Relaxed structures from a DFT study of Si on Hf's site in a stack of monoclinic HfO2(010) between TiN(001) electrodes with 7.5 more O per nm²

They can include metastable forms and reference structures, such as a clean host or a free molecule. Learned potentials proposed many of the starting structures, and made any amorphous part.

A periodic cell (Hf55N60O128SiTi60), relaxed in r2SCAN:
304
Lattice="10.59 0 0 3.6134 10.0883 0 0.1705 -0.6816 30.7804" pbc="T T T"
Ti 1.548 4.254 0.036
Ti 3.85 5.987 0.046
Ti 12.713 8.497 0.049
Ti 3.259 1.733 0.172
N 10.055 4.859 0.223
N 5.92 5.51 0.242
N 8.258 7.239 0.159
N 9.559 0.376 0.345
N 1.19 2.177 0.326
N 7.524 3.115 0.346
N 3.555 3.868 0.307
N 12.396 6.385 0.268
N 10.675 8.9 0.265
N 5.269 1.446 0.357
N 4.228 7.985 0.35
N 6.547 9.704 0.354
Ti 9.987 4.735 2.143
Ti 8.282 7.239 2.112
Ti 7.654 3.036 2.246
Ti 9.419 0.51 2.296
N 7.356 0.928 2.258
Ti 5.305 1.348 2.344
Ti 1.136 2.192 2.321
N 12.056 4.293 2.283
N 7.977 5.162 2.312
Ti 5.939 5.558 2.279
N 3.863 5.962 2.321
Ti 12.369 6.388 2.33
N 12.704 8.481 2.335
Ti 10.622 8.916 2.265
Ti 6.557 9.699 2.336
N 0.887 0.063 2.378
N 3.226 1.761 2.356
N 9.7 2.627 2.399
N 5.596 3.468 2.4
Ti 3.572 3.875 2.379
N 10.31 6.818 2.396
N 6.256 7.623 2.397
Ti 4.199 8.054 2.382
N 8.6 9.316 2.371
Ti 12.032 4.313 4.448
Ti 0.854 0.083 4.497
N 9.396 0.506 4.465
Ti 7.348 0.929 4.47
N 5.292 1.348 4.479
Ti 3.238 1.764 4.465
N 1.166 2.193 4.474
Ti 9.69 2.649 4.47
N 7.659 3.041 4.492
Ti 5.624 3.464 4.501
N 3.534 3.872 4.481
N 10.011 4.719 4.463
Ti 7.995 5.128 4.494
N 5.929 5.547 4.488
Ti 3.849 5.971 4.491
N 12.368 6.394 4.493
Ti 10.313 6.804 4.469
N 8.286 7.227 4.505
Ti 6.263 7.63 4.515
N 4.173 8.065 4.488
Ti 12.673 8.475 4.464
N 10.644 8.901 4.471
Ti 8.618 9.293 4.488
N 6.543 9.745 4.489
N 0.868 0.094 6.607
Ti 9.383 0.5 6.614
Ti 5.284 1.335 6.629
N 3.209 1.783 6.602
Ti 1.146 2.245 6.631
N 9.709 2.619 6.577
N 5.608 3.458 6.632
Ti 3.502 3.878 6.595
N 12.041 4.308 6.578
N 7.989 5.137 6.59
N 3.842 5.973 6.647
Ti 4.127 8.064 6.588
N 12.69 8.482 6.59
N 8.598 9.343 6.556
Ti 6.563 9.768 6.609
N 7.344 0.919 6.663
Ti 7.694 3.013 6.693
Ti 5.952 5.543 6.694
Ti 12.34 6.384 6.694
N 10.313 6.785 6.693
N 6.234 7.651 6.66
Ti 10.653 8.916 6.719
Ti 8.314 7.237 6.805
Ti 10.015 4.698 6.893
N 9.429 0.42 8.605
N 5.192 1.419 8.59
N 3.509 3.917 8.614
N 6.532 9.748 8.627
N 1.134 2.217 8.651
N 7.679 2.941 8.688
N 5.854 5.567 8.657
N 12.383 6.431 8.746
N 8.248 7.466 8.714
N 4.143 8.072 8.656
N 10.681 8.874 8.652
Ti 0.835 0.098 8.79
N 10.068 4.624 8.823
Ti 5.562 3.414 8.879
Ti 3.861 5.959 8.863
Ti 6.202 7.735 8.916
Ti 7.421 0.889 9.071
Ti 3.202 1.769 9.175
Ti 10.252 6.878 9.326
Ti 12.735 8.404 9.286
Ti 9.706 2.535 9.547
Ti 12.165 4.06 9.486
Ti 8.486 9.569 9.484
Ti 8.104 4.897 9.823
O 6.364 0.372 10.516
O 0.979 0.39 10.551
O 3.764 0.716 10.734
O 8.618 1.231 10.659
O 2.728 2.937 10.658
O 5.515 3.303 10.664
O 3.877 5.908 10.825
O 9.23 6.173 10.771
O 11.287 7.752 10.82
O 6.044 7.924 10.82
O 10.849 3.092 11.041
O 8.529 3.623 10.954
O 13.603 8.419 11.028
O 6.864 5.497 11.091
O 8.573 8.589 11.138
O 12.044 5.084 11.166
Hf 5.102 4.785 11.948
Hf 4.834 9.109 11.923
Hf 10.283 9.169 12.04
Hf 12.832 6.798 12.088
Hf 7.63 7.02 12.2
Hf 3.159 1.819 12.28
Si 11.206 4.175 12.349
Hf 8.439 2.133 12.417
O 1.606 0.779 13.066
O 6.935 0.841 13.069
O 11.227 5.666 13.212
O 4.462 3.245 13.276
O 1.808 3.34 13.282
O 9.937 3.419 13.344
O 6.027 5.963 13.271
O 3.724 8.247 13.448
O 11.719 8.212 13.383
O 6.405 8.409 13.405
O 7.193 3.321 13.512
O 3.418 5.699 13.457
O 9.11 8.33 13.509
O 9.488 0.835 13.632
O 4.246 0.772 13.667
O 8.567 5.908 13.712
Hf 5.808 1.942 14.42
Hf 11.09 1.876 14.431
Hf 10.252 6.912 14.502
Hf 4.965 7.019 14.544
Hf 3.162 4.2 14.875
Hf 8.421 4.268 14.918
Hf 7.668 9.231 14.889
Hf 12.925 9.207 14.863
O 0.435 0.191 15.566
O 5.75 0.246 15.607
O 4.772 5.282 15.648
O 10.079 5.288 15.718
O 1.751 2.82 15.874
O 9.68 2.792 15.95
O 11.492 7.876 15.94
O 4.376 2.816 15.951
O 7.013 2.83 15.989
O 3.524 7.863 16.036
O 6.197 7.879 15.97
O 8.846 7.859 16.055
O 3.081 0.232 16.334
O 8.389 0.229 16.318
O 2.168 5.304 16.256
O 7.448 5.313 16.332
Hf 11.104 4.179 17.041
Hf 10.274 9.255 17.047
Hf 5.792 4.206 17.058
Hf 4.972 9.258 17.066
Hf 3.12 1.934 17.464
Hf 8.398 1.944 17.458
Hf 7.565 7.002 17.51
Hf 12.846 6.98 17.492
O 1.377 0.905 18.135
O 6.693 0.883 18.172
O 5.847 5.928 18.2
O 11.158 5.9 18.192
O 4.53 3.322 18.508
O 9.821 3.324 18.498
O 3.7 8.375 18.543
O 1.893 3.329 18.568
O 7.177 3.337 18.604
O 6.346 8.391 18.598
O 9 8.383 18.552
O 11.648 8.366 18.593
O 4.025 0.884 18.949
O 9.319 0.878 18.947
O 3.205 5.914 18.927
O 8.5 5.923 18.943
Hf 5.754 1.941 19.636
Hf 11.033 1.939 19.629
Hf 4.912 6.992 19.644
Hf 10.215 6.986 19.639
Hf 3.148 4.204 20.07
Hf 8.439 4.205 20.077
Hf 7.624 9.252 20.08
Hf 12.911 9.253 20.078
O 0.441 0.216 20.738
O 5.727 0.226 20.761
O 4.848 5.281 20.786
O 10.15 5.275 20.781
O 1.715 2.82 21.1
O 7.007 2.82 21.123
O 6.186 7.858 21.109
O 11.48 7.857 21.115
O 4.363 2.817 21.166
O 9.657 2.808 21.156
O 3.54 7.873 21.215
O 8.838 7.868 21.196
O 3.073 0.219 21.548
O 8.37 0.219 21.55
O 2.208 5.274 21.516
O 7.492 5.278 21.518
Hf 5.795 4.212 22.224
Hf 11.09 4.199 22.212
Hf 4.968 9.249 22.244
Hf 10.263 9.252 22.246
Hf 3.093 1.935 22.653
Hf 8.382 1.932 22.666
Hf 7.57 7.005 22.663
Hf 12.864 6.989 22.672
O 1.36 0.879 23.357
O 6.657 0.875 23.385
O 11.207 5.869 23.433
O 5.908 5.886 23.458
O 4.516 3.34 23.677
O 9.806 3.335 23.658
O 6.362 8.39 23.722
O 9.006 8.387 23.73
O 1.857 3.308 23.751
O 7.143 3.31 23.758
O 3.711 8.387 23.772
O 11.653 8.371 23.752
O 8.596 5.91 24.017
O 4.009 0.903 24.139
O 9.287 0.879 24.14
O 3.285 5.914 24.052
Hf 10.995 1.948 24.822
Hf 4.938 7.016 24.841
Hf 10.237 6.989 24.814
Hf 5.703 1.959 24.851
Hf 3.075 4.216 25.17
Hf 8.349 4.252 25.168
Hf 7.568 9.286 25.296
Hf 12.881 9.257 25.318
O 10.869 0.317 26.037
O 5.593 0.304 26.1
O 9.553 2.936 26.218
O 6.17 7.984 26.206
O 1.636 2.79 26.328
O 6.908 2.87 26.325
O 4.314 2.991 26.274
O 4.515 5.537 26.282
O 9.837 5.482 26.257
O 8.852 7.929 26.294
O 11.521 7.867 26.251
O 12.482 5.243 26.401
O 7.21 5.335 26.4
O 3.57 7.961 26.454
O 8.178 0.271 26.702
O 2.914 0.365 26.664
Hf 10.275 9.108 27.34
Hf 5.021 9.27 27.352
Hf 10.987 4.151 27.521
Hf 5.709 4.403 27.589
Hf 8.309 2.072 27.677
Hf 2.798 6.469 27.732
Hf 8.29 6.509 27.738
Hf 3.167 2.113 27.794
O 10.022 2.624 28.615
O 11.649 5.699 28.643
O 4.909 2.819 28.721
O 6.588 5.915 28.709
O 9.936 7.487 28.744
O 9.225 5.045 28.849
O 0.598 0.277 28.932
O 1.915 3.29 28.91
O 7.245 3.406 28.907
O 4.025 5.36 28.899
O 7.65 8.133 28.895
O 12.963 7.928 29.047
O 5.224 8.155 29.044
O 6.286 -0.161 29.115
O 3.267 0.752 29.202
O 8.491 0.812 29.255
Ti 10.23 1.371 30.02
Ti 10.556 6.121 30.139
Ti 8.855 8.606 30.21
Ti 6.4 7.051 30.256
Ti 8.171 4.355 30.419
Ti 5.73 2.845 30.478
Ti 4.788 9.254 30.558
Ti 7.428 0.317 30.713

A periodic cell (Hf55N60O128SiTi60), relaxed in r2SCAN:
304
Lattice="10.59 0 0 3.6134 10.0883 0 0.1705 -0.6816 30.7804" pbc="T T T"
Ti 1.559 4.206 0.035
Ti 3.867 5.936 0.036
Ti 12.735 8.446 0.048
Ti 3.266 1.671 0.158
N 10.069 4.785 0.212
N 5.931 5.434 0.244
N 8.268 7.194 0.153
N 9.546 0.342 0.34
N 1.204 2.122 0.32
N 7.552 3.045 0.332
N 3.572 3.811 0.301
N 12.417 6.33 0.264
N 4.241 7.938 0.34
N 10.689 8.841 0.256
N 6.552 9.669 0.347
N 5.279 1.373 0.356
Ti 9.997 4.67 2.136
Ti 8.294 7.175 2.093
Ti 7.665 2.963 2.24
Ti 9.428 0.443 2.301
N 7.366 0.859 2.258
Ti 5.321 1.279 2.331
Ti 1.149 2.126 2.311
N 12.071 4.229 2.274
N 7.993 5.093 2.294
Ti 5.955 5.487 2.275
N 3.878 5.898 2.312
Ti 12.386 6.327 2.317
N 12.719 8.416 2.324
Ti 10.634 8.851 2.253
Ti 6.57 9.634 2.328
N 0.901 -0.001 2.364
N 3.24 1.695 2.353
N 9.715 2.56 2.385
N 5.611 3.392 2.386
Ti 3.591 3.806 2.365
N 10.326 6.751 2.377
N 6.272 7.559 2.389
Ti 4.221 7.987 2.369
N 8.614 9.246 2.363
Ti 12.052 4.238 4.431
Ti 0.876 0.008 4.487
N 9.412 0.43 4.456
Ti 7.358 0.847 4.469
N 5.302 1.266 4.485
Ti 3.249 1.686 4.462
N 1.179 2.12 4.457
Ti 9.703 2.569 4.454
N 7.67 2.965 4.471
Ti 5.634 3.379 4.492
N 3.549 3.798 4.465
N 10.025 4.645 4.45
Ti 8.002 5.062 4.481
N 5.946 5.471 4.475
Ti 3.875 5.901 4.479
N 12.386 6.321 4.473
Ti 10.318 6.741 4.458
N 8.303 7.148 4.489
Ti 6.287 7.559 4.509
N 4.193 7.993 4.479
Ti 12.694 8.402 4.452
N 10.66 8.824 4.457
Ti 8.627 9.22 4.487
N 6.561 9.669 4.488
N 0.885 0.013 6.597
Ti 9.4 0.415 6.588
N 3.212 1.709 6.576
Ti 1.159 2.17 6.621
N 9.716 2.541 6.564
Ti 7.695 2.923 6.647
N 5.61 3.372 6.617
Ti 3.519 3.803 6.571
N 12.059 4.233 6.555
N 8 5.044 6.562
Ti 5.955 5.469 6.644
N 3.863 5.893 6.644
N 10.339 6.704 6.624
Ti 4.156 7.979 6.578
N 12.721 8.39 6.558
N 8.618 9.225 6.558
Ti 6.585 9.666 6.642
N 7.345 0.827 6.671
Ti 5.283 1.248 6.653
Ti 12.372 6.302 6.656
N 6.272 7.56 6.684
Ti 10.666 8.82 6.733
Ti 10.028 4.628 6.802
Ti 8.342 7.12 6.861
N 9.432 0.323 8.578
N 5.106 1.377 8.602
N 1.137 2.178 8.609
N 7.657 2.88 8.624
N 3.505 3.851 8.605
N 10.805 8.738 8.618
N 6.537 9.682 8.63
N 5.913 5.462 8.684
N 12.386 6.313 8.736
N 4.181 7.981 8.654
Ti 0.834 0.037 8.774
N 10.036 4.627 8.754
N 8.328 6.974 8.777
Ti 5.588 3.34 8.857
Ti 3.871 5.853 8.881
Ti 7.477 0.768 9.019
Ti 6.167 7.611 8.954
Ti 3.086 1.877 9.171
Ti 12.764 8.316 9.277
Ti 10.321 6.784 9.38
Ti 9.606 2.576 9.476
Ti 12.079 4.117 9.462
Ti 8.006 4.966 9.59
Ti 8.28 9.776 9.735
O 6.374 0.327 10.466
O 0.975 0.394 10.509
O 8.633 1.191 10.634
O 5.57 3.243 10.649
O 2.647 2.954 10.666
O 3.693 0.736 10.842
O 8.414 3.589 10.792
O 3.897 5.818 10.841
O 11.329 7.762 10.816
O 6.058 7.951 10.816
O 10.747 3.293 10.867
O 13.656 8.369 11.022
O 12.01 5.18 11.122
O 6.975 5.552 11.082
O 9.509 5.819 11.054
O 8.666 8.438 11.055
Si 10.554 4.724 11.911
Hf 5.23 4.763 11.894
Hf 4.839 9.161 11.933
Hf 10.326 9.187 12.038
Hf 12.842 6.805 12.131
Hf 8.371 2.225 12.333
Hf 7.604 7.08 12.271
Hf 3.044 1.997 12.399
O 1.511 0.842 13.03
O 6.865 0.922 12.997
O 11.085 5.877 13.095
O 9.836 3.643 13.155
O 5.952 6.069 13.218
O 4.483 3.367 13.273
O 11.737 8.333 13.386
O 6.416 8.493 13.387
O 1.909 3.289 13.538
O 7.142 3.424 13.473
O 3.734 8.37 13.47
O 9.096 8.433 13.488
O 9.431 1.011 13.64
O 3.3 5.844 13.607
O 4.17 0.891 13.708
O 8.488 6.039 13.796
Hf 5.788 2.018 14.403
Hf 11.069 2.043 14.405
Hf 10.236 7.026 14.535
Hf 4.916 7.075 14.565
Hf 12.94 9.342 14.85
Hf 3.126 4.249 14.917
Hf 8.4 4.335 14.9
Hf 7.648 9.324 14.898
O 0.447 0.314 15.546
O 5.758 0.308 15.577
O 4.8 5.35 15.659
O 10.101 5.354 15.673
O 9.655 2.892 15.906
O 11.491 7.964 15.943
O 1.705 2.883 16.005
O 4.367 2.871 15.966
O 7.004 2.896 15.965
O 3.512 7.971 16.044
O 6.184 7.953 15.96
O 8.833 7.942 16.058
O 8.387 0.309 16.331
O 2.171 5.374 16.31
O 3.084 0.299 16.364
O 7.47 5.361 16.362
Hf 10.265 9.33 17.049
Hf 5.786 4.266 17.061
Hf 11.084 4.265 17.056
Hf 4.956 9.347 17.054
Hf 3.094 2.016 17.481
Hf 8.387 2.02 17.451
Hf 7.549 7.068 17.51
Hf 12.838 7.064 17.499
O 1.366 0.962 18.162
O 6.673 0.963 18.159
O 5.834 5.992 18.2
O 11.135 5.991 18.193
O 4.513 3.39 18.517
O 9.803 3.385 18.489
O 3.689 8.445 18.547
O 1.866 3.403 18.618
O 7.163 3.4 18.607
O 8.987 8.45 18.553
O 11.63 8.447 18.6
O 6.33 8.454 18.599
O 3.183 5.988 18.949
O 9.3 0.948 18.954
O 4.008 0.95 18.971
O 8.479 5.993 18.957
Hf 5.737 1.997 19.64
Hf 11.019 2.001 19.639
Hf 4.899 7.052 19.642
Hf 10.198 7.051 19.645
Hf 3.138 4.266 20.08
Hf 8.426 4.266 20.077
Hf 7.61 9.31 20.077
Hf 12.903 9.315 20.078
O 0.427 0.274 20.752
O 5.722 0.276 20.761
O 4.845 5.338 20.791
O 10.145 5.327 20.779
O 1.704 2.862 21.126
O 6.996 2.869 21.126
O 6.176 7.906 21.113
O 11.472 7.905 21.12
O 4.352 2.872 21.177
O 9.641 2.865 21.159
O 3.528 7.928 21.22
O 8.825 7.923 21.203
O 2.196 5.321 21.529
O 7.483 5.324 21.526
O 3.063 0.263 21.556
O 8.355 0.267 21.553
Hf 11.076 4.244 22.215
Hf 5.783 4.256 22.226
Hf 4.957 9.291 22.244
Hf 10.25 9.294 22.246
Hf 3.083 1.978 22.657
Hf 8.372 1.976 22.665
Hf 7.558 7.049 22.664
Hf 12.856 7.034 22.674
O 1.356 0.912 23.369
O 6.648 0.911 23.391
O 11.197 5.908 23.437
O 5.898 5.924 23.464
O 4.51 3.374 23.687
O 9.798 3.368 23.663
O 6.349 8.427 23.727
O 8.994 8.421 23.738
O 1.845 3.346 23.759
O 7.131 3.346 23.761
O 3.702 8.421 23.777
O 11.639 8.409 23.752
O 8.582 5.942 24.021
O 3.998 0.936 24.147
O 9.279 0.911 24.138
O 3.272 5.95 24.062
Hf 10.987 1.973 24.822
Hf 4.927 7.047 24.844
Hf 10.224 7.017 24.812
Hf 5.694 1.982 24.853
Hf 3.071 4.242 25.168
Hf 8.345 4.277 25.165
Hf 7.555 9.311 25.298
Hf 12.872 9.281 25.311
O 10.85 0.344 26.047
O 5.574 0.327 26.11
O 9.55 2.961 26.219
O 11.509 7.886 26.244
O 6.157 8.008 26.21
O 1.637 2.805 26.33
O 6.908 2.883 26.329
O 4.312 3.022 26.283
O 9.831 5.501 26.261
O 4.509 5.563 26.296
O 8.834 7.944 26.301
O 7.199 5.349 26.401
O 12.473 5.259 26.402
O 3.556 7.981 26.457
O 8.153 0.288 26.68
O 2.892 0.386 26.658
Hf 10.263 9.116 27.329
Hf 5.003 9.289 27.356
Hf 10.987 4.153 27.519
Hf 5.71 4.398 27.584
Hf 8.318 2.07 27.667
Hf 2.819 6.461 27.727
Hf 8.295 6.504 27.74
Hf 3.172 2.115 27.79
O 10.034 2.603 28.605
O 11.662 5.692 28.648
O 4.929 2.793 28.714
O 6.596 5.901 28.718
O 9.941 7.475 28.742
O 9.236 5.027 28.846
O 0.587 0.269 28.949
O 1.919 3.276 28.913
O 7.257 3.387 28.911
O 4.033 5.327 28.894
O 7.658 8.118 28.906
O 5.223 8.152 29.038
O 6.309 -0.183 29.121
O 12.986 7.906 29.052
O 3.279 0.732 29.184
O 8.511 0.777 29.224
Ti 10.209 1.378 30.041
Ti 10.564 6.099 30.132
Ti 6.4 7.057 30.242
Ti 8.875 8.581 30.221
Ti 8.186 4.316 30.418
Ti 5.746 2.792 30.468
Ti 4.769 9.249 30.557
Ti 7.47 0.264 30.691
